Relaxed structures: Fm-3m SnTe(110) on P3121 BiPO4(10-10)

3 cells of SnTe(110) on 2 of BiPO4(10-10), with [001] along [0001]; the film is strained by +3.4% and +1.7% in the plane and −2.5% along its normal. The learned potential PET-MAD placed the film on the substrate, for up to three pairs of terminations. DFT then relaxed up to 6 Å on each side of the interface, with the rest of the substrate held and the rest of the film rigid, and the same atoms of each slab alone.

The interface (18 Bi, 72 O, 18 P, 30 Sn and 30 Te atoms), relaxed in r2SCAN+rVV10:
168
Lattice="6.4439 0 0 0 13.9054 0 0 0 53.76" pbc="T T F"
O 3.153 1.684 6.852
O 3.153 8.637 6.852
O 5.156 0.03 7.143
O 5.156 6.982 7.143
P 4.288 1.018 7.835
P 4.288 7.97 7.835
Bi 1.471 1.079 8.028
Bi 1.471 8.032 8.028
O 5.227 2.149 8.392
O 5.227 9.102 8.392
O 3.207 4.657 8.888
O 3.207 11.609 8.888
O 3.348 0.53 9.016
O 3.348 7.483 9.016
O 1.252 2.926 9.12
O 1.252 9.879 9.12
Bi 5.245 3.725 9.858
P 2.279 3.914 9.86
Bi 5.245 10.678 9.858
P 2.279 10.866 9.86
O 3.275 3.067 10.737
O 1.354 4.789 10.726
O 3.275 10.02 10.737
O 1.354 11.741 10.726
O 5.623 1.936 11.221
O 5.623 8.889 11.221
O 5.333 4.829 12.076
O 5.333 11.781 12.076
O 0.816 0.257 12.156
O 0.816 7.209 12.156
P 0 1.528 12.464
P 0 8.48 12.464
Bi 3.222 1.666 12.704
Bi 3.222 8.619 12.704
O 1.028 2.611 12.839
O 3.268 6.088 12.819
O 1.028 9.564 12.839
O 3.268 13.04 12.819
Bi 1.074 5.143 12.954
Bi 1.074 12.095 12.954
P 4.296 5.004 13.194
P 4.296 11.957 13.194
O 3.454 3.75 13.472
O 3.454 10.703 13.472
O 5.416 1.31 13.59
O 5.416 8.263 13.59
O 5.138 5.39 14.418
O 5.138 12.343 14.418
O 2.99 1.289 14.893
O 2.99 8.242 14.893
O 1.12 6.508 15.088
O 1.12 13.46 15.088
Bi 5.37 0.144 15.839
P 2.148 0.421 15.839
Bi 5.37 7.097 15.839
P 2.148 7.374 15.839
O 3.176 6.508 16.591
O 3.176 13.46 16.591
O 1.306 1.289 16.786
O 1.306 8.242 16.786
O 5.602 5.39 17.261
O 5.602 12.343 17.261
O 5.323 1.31 18.089
O 5.323 8.263 18.089
O 0.842 3.75 18.207
O 0.842 10.703 18.207
P 0 5.004 18.485
P 0 11.957 18.485
Bi 3.222 5.143 18.725
Bi 3.222 12.095 18.725
O 3.268 2.611 18.84
O 3.268 9.564 18.84
O 1.028 6.088 18.86
O 1.028 13.04 18.86
Bi 1.074 1.666 18.975
Bi 1.074 8.619 18.975
P 4.3 1.534 19.221
P 4.3 8.483 19.226
O 3.47 0.273 19.518
O 3.463 7.219 19.501
O 5.424 4.776 19.624
O 5.416 11.746 19.614
O 5.144 1.944 20.441
O 5.132 8.877 20.458
O 2.937 4.731 20.886
O 2.889 11.71 20.881
O 1.083 9.902 21.115
O 1.113 2.938 21.178
Bi 5.487 3.695 21.803
Bi 5.467 10.702 21.784
P 1.997 4.036 21.888
P 1.976 10.958 21.875
O 0.968 4.921 22.555
O 0.923 11.81 22.571
O 2.977 10.289 22.841
O 3.011 3.338 22.852
O 5.428 1.99 23.282
O 5.55 9.359 23.545
O 1.062 0.486 23.638
O 1.259 7.967 23.869
P 0.058 1.467 24.262
Bi 2.909 1.65 24.288
P 0.124 8.747 24.515
O 0.96 2.658 24.731
Bi 3.04 9.104 24.836
O 0.893 9.875 25.316
O 5.743 0.883 25.465
O 5.672 7.972 25.49
Sn 0.285 11.439 26.902
Te 3.251 11.467 26.949
Te 2.824 6.934 27.126
Sn 6.121 2.118 27.277
Te 3.131 2.322 27.267
Sn 6.147 6.91 27.315
Sn 3.086 9.231 29.146
Te 6.322 9.35 29.093
Sn 3.126 13.835 29.346
Te 6.337 13.825 29.324
Sn 2.91 4.636 29.399
Te 6.339 4.508 29.555
Te 3.112 2.205 31.501
Sn 6.352 2.203 31.51
Te 3.131 11.558 31.544
Sn 6.254 6.759 31.611
Te 3.111 6.915 31.559
Sn 6.183 11.535 31.643
Sn 3.073 4.571 33.754
Te 6.295 4.571 33.754
Sn 3.073 9.206 33.754
Te 6.295 9.206 33.754
Sn 3.073 13.841 33.754
Te 6.295 13.841 33.754
Te 3.073 2.253 35.94
Sn 6.295 2.253 35.94
Te 3.073 6.889 35.94
Sn 6.295 6.889 35.94
Te 3.073 11.524 35.94
Sn 6.295 11.524 35.94
Sn 3.073 4.571 38.126
Te 6.295 4.571 38.126
Sn 3.073 9.206 38.126
Te 6.295 9.206 38.126
Sn 3.073 13.841 38.126
Te 6.295 13.841 38.126
Te 3.073 2.253 40.312
Sn 6.295 2.253 40.312
Te 3.073 6.889 40.312
Sn 6.295 6.889 40.312
Te 3.073 11.524 40.312
Sn 6.295 11.524 40.312
Sn 3.073 4.571 42.497
Te 6.295 4.571 42.497
Sn 3.073 9.206 42.497
Te 6.295 9.206 42.497
Sn 3.073 13.841 42.497
Te 6.295 13.841 42.497
Te 3.133 2.255 44.835
Te 3.133 6.89 44.835
Te 3.133 11.525 44.835
Sn 6.293 2.261 44.888
Sn 6.293 6.896 44.888
Sn 6.293 11.531 44.888
Sn 2.873 4.571 46.788
Sn 2.873 9.206 46.788
Sn 2.873 13.841 46.788
Te 6.408 4.574 46.868
Te 6.408 9.209 46.868
Te 6.408 13.844 46.868

The strained slab of Fm-3m SnTe(110) alone (30 Sn and 30 Te atoms), relaxed in r2SCAN+rVV10:
60
Lattice="6.4439 0 0 0 13.9054 0 0 0 33.6" pbc="T T F"
Te 3.142 2.295 6.962
Te 3.142 6.93 6.962
Te 3.142 11.565 6.962
Sn 6.028 2.293 7.093
Sn 6.028 6.928 7.093
Sn 6.028 11.563 7.093
Sn 3.019 4.613 8.938
Sn 3.019 9.248 8.938
Sn 3.019 13.884 8.938
Te 6.32 4.61 9.039
Te 6.32 9.245 9.039
Te 6.32 13.881 9.039
Te 3.137 2.292 11.356
Sn 6.098 2.29 11.419
Te 3.137 6.927 11.356
Sn 6.098 6.925 11.419
Te 3.137 11.562 11.356
Sn 6.098 11.56 11.419
Sn 3.066 4.608 13.5
Te 6.288 4.608 13.5
Sn 3.066 9.243 13.5
Te 6.288 9.243 13.5
Sn 3.066 13.879 13.5
Te 6.288 13.879 13.5
Te 3.066 2.291 15.685
Sn 6.288 2.291 15.685
Te 3.066 6.926 15.685
Sn 6.288 6.926 15.685
Te 3.066 11.561 15.685
Sn 6.288 11.561 15.685
Sn 3.066 4.608 17.871
Te 6.288 4.608 17.871
Sn 3.066 9.243 17.871
Te 6.288 9.243 17.871
Sn 3.066 13.879 17.871
Te 6.288 13.879 17.871
Te 3.066 2.291 20.057
Sn 6.288 2.291 20.057
Te 3.066 6.926 20.057
Sn 6.288 6.926 20.057
Te 3.066 11.561 20.057
Sn 6.288 11.561 20.057
Sn 3.066 4.608 22.243
Te 6.288 4.608 22.243
Sn 3.066 9.243 22.243
Te 6.288 9.243 22.243
Sn 3.066 13.879 22.243
Te 6.288 13.879 22.243
Te 3.126 2.292 24.581
Sn 6.286 2.298 24.633
Te 3.126 6.927 24.581
Sn 6.286 6.933 24.633
Te 3.126 11.562 24.581
Sn 6.286 11.569 24.633
Sn 2.866 4.608 26.534
Sn 2.866 9.243 26.534
Sn 2.866 13.878 26.534
Te 6.401 4.611 26.614
Te 6.401 9.246 26.614
Te 6.401 13.881 26.614
